Relaxed surfaces of TiHf2Pt3Zn3 (Cmcm)

Miller indices refer to the conventional cell with roughly a = 4.3 Å, b = 26.5 Å, c = 5.2 Å. A slab's termination, or an adsorbate's site, needn't be the most stable one. Unless it was free, the lattice is the bulk crystal's, which may come from another functional.

A (190) slab (20 Hf, 30 Pt, 10 Ti and 30 Zn atoms), relaxed in r2SCAN:
90
Lattice="5.2243 0 0 0 23.4488 0 0 0 25.6741" pbc="T T F"
Pt 1.306 21.233 7.501
Pt 1.306 5.72 7.658
Zn 2.645 18.952 7.721
Zn 5.192 18.952 7.721
Zn 2.652 3.437 7.845
Zn 5.185 3.437 7.845
Hf 1.306 0.522 7.874
Pt 1.306 13.639 7.878
Ti 1.306 16.228 7.853
Hf 1.306 8.463 7.962
Zn 2.657 11.366 7.998
Zn 5.179 11.366 7.998
Hf 3.918 21.862 8.206
Hf 3.918 6.315 8.316
Ti 3.918 14.079 8.289
Pt 3.918 1.167 8.389
Pt 3.918 16.754 8.368
Pt 3.918 9.062 8.474
Pt 1.306 17.827 9.919
Pt 1.306 2.296 9.994
Hf 1.306 20.583 9.981
Hf 1.306 5.032 10.129
Pt 1.306 10.145 10.091
Ti 1.306 12.722 10.114
Zn 0.025 15.469 10.272
Zn 2.588 15.469 10.272
Zn 0.005 23.399 10.411
Zn 2.607 23.399 10.411
Zn 2.63 7.864 10.546
Zn 5.206 7.864 10.546
Hf 3.918 18.361 10.646
Hf 3.918 2.796 10.742
Ti 3.918 10.587 10.71
Pt 3.918 13.206 10.742
Pt 3.918 21.077 10.798
Pt 3.918 5.521 10.887
Pt 1.306 14.301 12.332
Pt 1.306 22.196 12.446
Pt 1.306 6.638 12.543
Hf 1.306 17.031 12.527
Hf 1.306 1.507 12.619
Ti 1.306 9.259 12.565
Zn 0.019 11.956 12.714
Zn 2.593 11.956 12.714
Zn 0 19.879 12.837
Zn 2.612 19.879 12.837
Zn 2.631 4.353 12.96
Zn 5.205 4.353 12.96
Ti 3.918 7.05 13.109
Pt 3.918 9.671 13.131
Hf 3.918 14.802 13.056
Hf 3.918 22.726 13.147
Pt 3.918 17.561 13.228
Pt 3.918 2.008 13.342
Pt 1.306 10.787 14.787
Pt 1.306 3.102 14.933
Hf 1.306 13.513 14.932
Pt 1.306 18.68 14.876
Ti 1.306 5.721 14.964
Hf 1.306 21.396 15.028
Zn 0.018 8.445 15.129
Zn 2.594 8.445 15.129
Zn 2.617 16.358 15.263
Zn 5.22 16.358 15.263
Zn 2.637 0.84 15.402
Zn 5.2 0.84 15.402
Hf 3.918 11.276 15.545
Ti 3.918 3.587 15.56
Pt 3.918 6.163 15.583
Pt 3.918 14.012 15.68
Hf 3.918 19.175 15.693
Pt 3.918 21.93 15.755
Pt 1.306 7.246 17.2
Pt 1.306 15.141 17.285
Pt 1.306 23.003 17.306
Ti 1.306 2.229 17.385
Hf 1.306 9.994 17.358
Hf 1.306 17.895 17.468
Zn 0.045 4.943 17.676
Zn 2.567 4.943 17.676
Hf 3.918 7.845 17.712
Ti 3.918 0.08 17.821
Pt 3.918 2.67 17.796
Zn 0.04 12.872 17.829
Zn 2.572 12.872 17.829
Hf 3.918 15.787 17.8
Pt 3.918 10.589 18.016
Zn 0.032 20.806 17.953
Zn 2.58 20.806 17.953
Pt 3.918 18.524 18.173

A (010) slab (4 Hf, 6 Pt, 2 Ti and 6 Zn atoms), relaxed in r2SCAN with the first 6 atoms held:
18
Lattice="4.3131 0 0 0 5.2243 0 0 0 27.1725" pbc="T T F"
Zn 2.157 2.635 12.072
Zn 2.157 5.201 12.072
Pt 0 1.306 12.998
Ti 0 3.918 13.672
Ti 2.157 1.306 14.486
Pt 2.157 3.918 15.16
Zn 0 2.664 7.651
Zn 0 5.173 7.651
Pt 2.157 1.306 8.477
Hf 2.157 3.918 9.31
Hf 0 1.306 10.163
Pt 0 3.918 11.003
Zn 0 0.027 16.082
Zn 0 2.585 16.082
Pt 2.157 1.306 17.193
Hf 2.157 3.918 17.988
Hf 0 1.306 18.767
Pt 0 3.918 19.523

A (001) slab (16 Hf, 24 Pt, 8 Ti and 24 Zn atoms), relaxed in r2SCAN:
72
Lattice="8.6262 0 0 -2.1566 13.158 0 0 0 25.4951" pbc="T T F"
Zn 0 0.103 7.736
Zn 2.159 4.496 7.768
Zn 6.469 4.548 7.753
Pt 6.472 10.052 8.723
Pt 2.152 1.325 8.77
Pt 6.475 1.296 8.79
Pt -0.003 5.652 8.822
Pt 4.316 5.686 8.796
Pt 2.153 9.932 8.847
Hf 0.034 11.614 8.94
Hf 4.278 11.6 8.935
Hf -0.01 2.89 8.952
Hf 4.325 2.931 8.999
Ti 2.145 7.108 8.953
Ti 6.481 7.154 8.96
Zn 4.33 8.636 9.743
Zn -0.018 8.653 9.775
Zn 4.311 0.155 9.907
Zn 0.002 0.167 10.271
Zn 2.158 4.702 10.312
Zn 6.47 4.723 10.309
Ti 0.007 6.25 11.342
Ti 4.306 6.25 11.309
Hf 6.468 10.487 11.27
Hf 2.158 10.553 11.337
Hf 2.172 1.906 11.371
Hf 6.457 1.915 11.386
Pt 2.155 7.726 11.444
Pt 6.47 7.682 11.468
Pt -0.007 12.212 11.51
Pt 4.32 12.215 11.503
Pt 0 3.563 11.561
Pt 4.316 3.585 11.608
Zn 4.314 0.092 12.631
Zn 4.307 8.635 12.627
Zn 0.004 8.671 12.614
Zn 2.153 4.487 12.881
Zn 6.476 4.523 12.868
Zn 6.469 13.066 12.864
Pt 2.156 9.595 13.934
Pt 6.467 9.573 13.887
Pt 2.163 0.946 13.985
Pt 6.463 0.943 13.992
Pt 4.313 5.476 14.027
Pt 0.001 5.433 14.051
Hf 4.326 11.243 14.109
Hf -0.015 11.252 14.124
Hf -0.001 2.605 14.158
Hf 4.315 2.671 14.225
Ti 2.15 6.908 14.153
Ti 6.476 6.908 14.186
Zn 4.313 8.435 15.186
Zn -0.001 8.456 15.183
Zn 2.155 12.991 15.224
Zn 6.472 13.003 15.588
Zn 2.174 4.505 15.72
Zn 6.453 4.522 15.752
Ti 0.011 6.05 16.542
Ti 4.302 6.004 16.535
Hf 6.457 10.227 16.496
Hf 2.166 10.268 16.543
Hf 2.123 1.544 16.555
Hf 6.505 1.558 16.56
Pt 0.003 3.226 16.648
Pt 2.159 7.506 16.673
Pt 6.467 7.472 16.699
Pt 0.005 11.833 16.725
Pt 4.308 11.862 16.705
Pt 4.311 3.106 16.772
Zn 4.313 8.611 17.742
Zn -0.002 8.662 17.727
Zn 2.156 13.055 17.759

A (021) slab (24 Hf, 36 Pt, 12 Ti and 36 Zn atoms), relaxed in r2SCAN:
108
Lattice="8.6262 0 0 -2.1566 14.1572 0 0 0 29.5668" pbc="T T F"
Hf -0.001 1.899 7.836
Zn 6.47 13.074 7.778
Hf 4.316 1.938 7.871
Pt 2.149 0.5 8.373
Pt 6.479 0.501 8.381
Zn 2.154 4.743 8.396
Zn 6.473 4.734 8.39
Pt 6.474 7.58 8.646
Pt 2.152 7.553 8.661
Zn 0.004 9.085 8.961
Zn 4.309 9.093 8.954
Ti -0.007 6.34 9.216
Ti 4.321 6.357 9.189
Hf 0.05 12.023 9.39
Hf 4.263 12.027 9.39
Pt 6.47 10.52 9.637
Pt -0.001 3.754 9.672
Pt 4.315 3.793 9.701
Pt 2.156 10.43 9.829
Zn 2.155 14.069 9.801
Zn 0.001 0.128 10.046
Hf 2.169 2.25 10.376
Hf 6.458 2.256 10.384
Zn 2.147 5.112 10.919
Zn 6.479 5.141 10.906
Ti 2.152 7.998 11.109
Ti 6.473 8.068 11.096
Zn -0.025 9.954 11.492
Zn 4.339 9.97 11.491
Pt 0.006 13.733 11.47
Pt 4.307 13.737 11.469
Pt -0.002 6.585 11.701
Pt 4.315 6.566 11.673
Hf 6.468 12.046 11.961
Hf 2.158 12.099 12.015
Zn 4.314 0.923 12.331
Zn -0.001 0.884 12.468
Hf -0.004 3.926 12.567
Hf 4.317 3.936 12.584
Pt 2.16 2.346 13.139
Pt 6.466 2.342 13.15
Zn 2.164 6.197 13.236
Zn 6.462 6.225 13.224
Pt 2.156 9.605 13.184
Pt 6.469 9.601 13.223
Ti -0.004 8.228 13.742
Ti 4.316 8.21 13.696
Zn -0.002 10.977 13.942
Zn 4.314 10.949 13.972
Hf 0.007 13.934 14.24
Hf 4.306 13.919 14.242
Pt -0.002 5.665 14.731
Zn 0.002 1.947 14.803
Zn 4.312 1.908 14.764
Pt 4.315 5.664 14.767
Pt 2.158 12.348 14.835
Pt 6.468 12.349 14.8
Hf 2.149 4.08 15.327
Hf 6.477 4.094 15.325
Zn 2.159 7.036 15.625
Zn 6.468 7.065 15.595
Ti 2.16 9.785 15.825
Ti 6.467 9.803 15.871
Pt 4.314 8.412 16.343
Zn -0.007 11.816 16.331
Zn 4.321 11.788 16.343
Pt 2.153 1.509 16.428
Pt 6.473 1.513 16.417
Pt 0.001 8.408 16.382
Hf 2.161 14.087 16.999
Hf 6.466 14.077 16.983
Zn 4.314 2.972 17.099
Zn 0 2.933 17.236
Hf -0.002 5.914 17.552
Hf 4.315 5.967 17.606
Pt 2.159 11.428 17.866
Pt 6.468 11.447 17.894
Pt 2.151 4.281 18.097
Pt 6.476 4.276 18.098
Zn 6.444 8.043 18.076
Zn 2.182 8.059 18.075
Ti 4.31 9.945 18.471
Ti 0.004 10.015 18.458
Zn 0.009 12.901 18.648
Zn 4.304 12.872 18.661
Hf 2.144 1.606 19.191
Hf 6.481 1.6 19.183
Zn 4.312 3.728 19.521
Pt 0 7.583 19.738
Zn 0.001 3.944 19.766
Pt -0.002 0.063 19.866
Pt 4.314 0.102 19.895
Pt 4.313 7.493 19.93
Hf 2.107 5.99 20.177
Hf 6.519 5.986 20.177
Ti 2.164 11.673 20.351
Ti 6.462 11.656 20.378
Zn 2.153 8.928 20.605
Zn 6.474 8.92 20.613
Pt 4.309 10.433 20.921
Pt 0.004 10.46 20.906
Pt 2.164 3.356 21.194
Pt 6.46 3.354 21.185
Zn 0.002 13.27 21.171
Zn 4.31 13.279 21.177
Hf -0.003 1.918 21.696
Hf 4.314 1.957 21.73
Zn 4.312 4.939 21.789

A (170) slab (16 Hf, 24 Pt, 8 Ti and 24 Zn atoms), relaxed in r2SCAN with the first 29 atoms held:
72
Lattice="5.2243 0 0 0 20.0255 0 0 0 26.1284" pbc="T T F"
Ti 3.918 10.558 11.137
Hf 1.306 5.018 11.345
Zn 2.635 7.881 11.348
Zn 5.201 7.881 11.348
Pt 1.306 2.273 11.479
Pt 3.918 5.567 11.975
Hf 3.918 2.839 12.128
Zn 0 0 12.153
Zn 2.612 0 12.153
Hf 1.306 17.186 12.177
Pt 1.306 14.459 12.33
Pt 3.918 17.752 12.827
Zn 0.023 12.144 12.957
Zn 2.589 12.144 12.957
Hf 3.918 15.008 12.96
Ti 1.306 9.467 13.168
Pt 1.306 6.864 13.464
Pt 3.918 9.91 13.676
Ti 3.918 7.307 13.971
Hf 1.306 1.766 14.179
Zn 2.635 4.63 14.182
Zn 5.201 4.63 14.182
Pt 1.306 19.047 14.313
Pt 3.918 2.315 14.809
Hf 1.306 13.935 15.011
Zn 0 16.774 14.987
Zn 2.612 16.774 14.987
Hf 3.918 19.613 14.962
Pt 1.306 11.207 15.164
Ti 1.306 15.779 7.648
Pt 1.306 13.25 8.002
Pt 3.918 16.274 8.122
Zn 2.655 11.014 8.374
Zn 5.181 11.014 8.374
Ti 3.918 13.766 8.353
Hf 1.306 8.154 8.676
Pt 1.306 5.419 8.788
Pt 3.918 8.794 9.124
Zn 2.649 3.186 9.22
Zn 5.187 3.186 9.22
Hf 3.918 6.058 9.327
Hf 1.306 0.3 9.507
Pt 1.306 17.609 9.461
Pt 3.918 0.99 10.006
Hf 3.918 18.261 10.119
Zn 0.031 15.351 10.18
Zn 2.582 15.351 10.18
Ti 1.306 12.617 10.33
Pt 1.306 10.062 10.604
Pt 3.918 13.167 10.869
Pt 3.918 14.522 15.674
Zn 0.025 8.937 15.783
Zn 2.587 8.937 15.783
Hf 3.918 11.8 15.85
Ti 1.306 6.2 16.003
Pt 1.306 3.581 16.299
Pt 3.918 6.734 16.465
Ti 3.918 4.169 16.737
Hf 1.306 18.553 16.973
Zn 0.043 1.392 17.066
Zn 2.569 1.392 17.066
Pt 1.306 15.802 17.143
Pt 3.918 19.203 17.519
Hf 3.918 16.465 17.622
Hf 1.306 10.753 17.814
Pt 1.306 8.026 17.974
Zn 0.033 13.625 17.96
Zn 2.579 13.625 17.96
Hf 3.918 8.622 18.432
Pt 3.918 11.376 18.39
Zn 0.016 5.789 18.596
Zn 2.596 5.789 18.596

A (041) slab (24 Hf, 36 Pt, 12 Ti and 36 Zn atoms), relaxed in r2SCAN:
108
Lattice="8.6262 0 0 -2.1566 16.8021 0 0 0 27.2739" pbc="T T F"
Zn 6.473 16.632 7.452
Hf -0.007 14.559 7.731
Hf 4.321 14.557 7.733
Zn 0.005 11.651 8.092
Zn 4.308 11.653 8.098
Pt 2.157 10.15 8.314
Pt 6.47 10.151 8.3
Pt 2.156 13.217 8.485
Pt 6.471 13.209 8.513
Zn 6.472 7.349 8.799
Zn 2.155 7.357 8.801
Hf 0 4.57 8.973
Hf 4.314 4.569 8.96
Pt 2.123 0.057 9.054
Pt 6.504 0.06 9.05
Ti -0.002 9.107 9.161
Ti 4.316 9.105 9.158
Zn 4.313 1.562 9.305
Zn 0 1.663 9.409
Pt 2.168 3.195 9.666
Pt 6.46 3.196 9.67
Hf 2.159 15.51 10.02
Hf 6.466 15.49 10.055
Pt -0.001 6.774 10.327
Pt 4.314 6.773 10.321
Zn 0.004 13.226 10.266
Zn 4.309 13.232 10.271
Ti 6.468 11.189 10.549
Ti 2.159 11.192 10.558
Zn 2.154 8.33 11.162
Zn 6.473 8.328 11.166
Hf 2.159 5.374 11.326
Hf 6.467 5.375 11.327
Zn 0.001 3.277 11.518
Zn 4.313 3.254 11.493
Pt 0.001 10.02 11.491
Pt 4.312 10.017 11.488
Hf 2.156 1.106 11.619
Hf 6.47 1.103 11.617
Pt 2.154 13.427 11.916
Pt 6.473 13.405 11.929
Zn -0.001 14.939 12.27
Zn 4.314 14.933 12.279
Pt 2.156 16.52 12.608
Pt 6.47 16.527 12.625
Ti 0.004 12.222 12.891
Ti 4.31 12.215 12.897
Hf 4.313 7.74 13.087
Hf 0 7.752 13.105
Zn 2.153 10.021 13.063
Zn 6.473 10.028 13.061
Pt 2.157 3.354 13.274
Pt 6.469 3.352 13.273
Zn -0.001 4.877 13.646
Zn 4.314 4.87 13.628
Pt 2.157 6.392 14
Pt 6.47 6.395 14
Hf 0 2.006 14.187
Hf 4.313 1.995 14.169
Zn 0.003 16.528 14.211
Zn 4.31 16.521 14.213
Ti 2.152 14.326 14.383
Ti 6.473 14.334 14.376
Pt 4.313 10.021 14.649
Pt 0 10.029 14.665
Zn 2.157 11.61 15.004
Zn 6.469 11.616 14.995
Pt 4.31 13.144 15.345
Pt 0.003 13.122 15.358
Hf 2.157 8.641 15.655
Hf 6.469 8.643 15.657
Zn 0 6.492 15.781
Zn 4.312 6.469 15.756
Pt 2.156 16.528 15.783
Pt 6.471 16.532 15.786
Hf 2.154 4.372 15.948
Hf 6.473 4.371 15.946
Zn 2.159 1.417 16.111
Zn 6.467 1.418 16.108
Ti -0.002 15.356 16.716
Ti 4.315 15.36 16.725
Pt 4.314 2.972 16.947
Pt -0.001 2.974 16.953
Zn 2.152 13.323 17.008
Zn 6.474 13.317 17.003
Hf 4.316 11.059 17.219
Hf -0.003 11.038 17.254
Pt 2.145 6.551 17.608
Pt 6.48 6.55 17.604
Zn 4.313 8.084 17.865
Zn 0 8.184 17.969
Ti -0.002 0.642 18.116
Ti 4.316 0.639 18.113
Pt 2.191 9.69 18.22
Pt 6.435 9.686 18.224
Hf -0.001 5.178 18.314
Hf 4.314 5.177 18.301
Zn 2.158 2.39 18.473
Zn 6.468 2.398 18.475
Pt 0.001 13.332 18.789
Pt 4.312 13.339 18.76
Pt 0 16.399 18.96
Pt 4.313 16.397 18.974
Zn 2.152 14.897 19.182
Zn 6.475 14.896 19.176
Hf 2.163 11.989 19.543
Hf 6.462 11.991 19.541
Zn 4.31 9.917 19.821
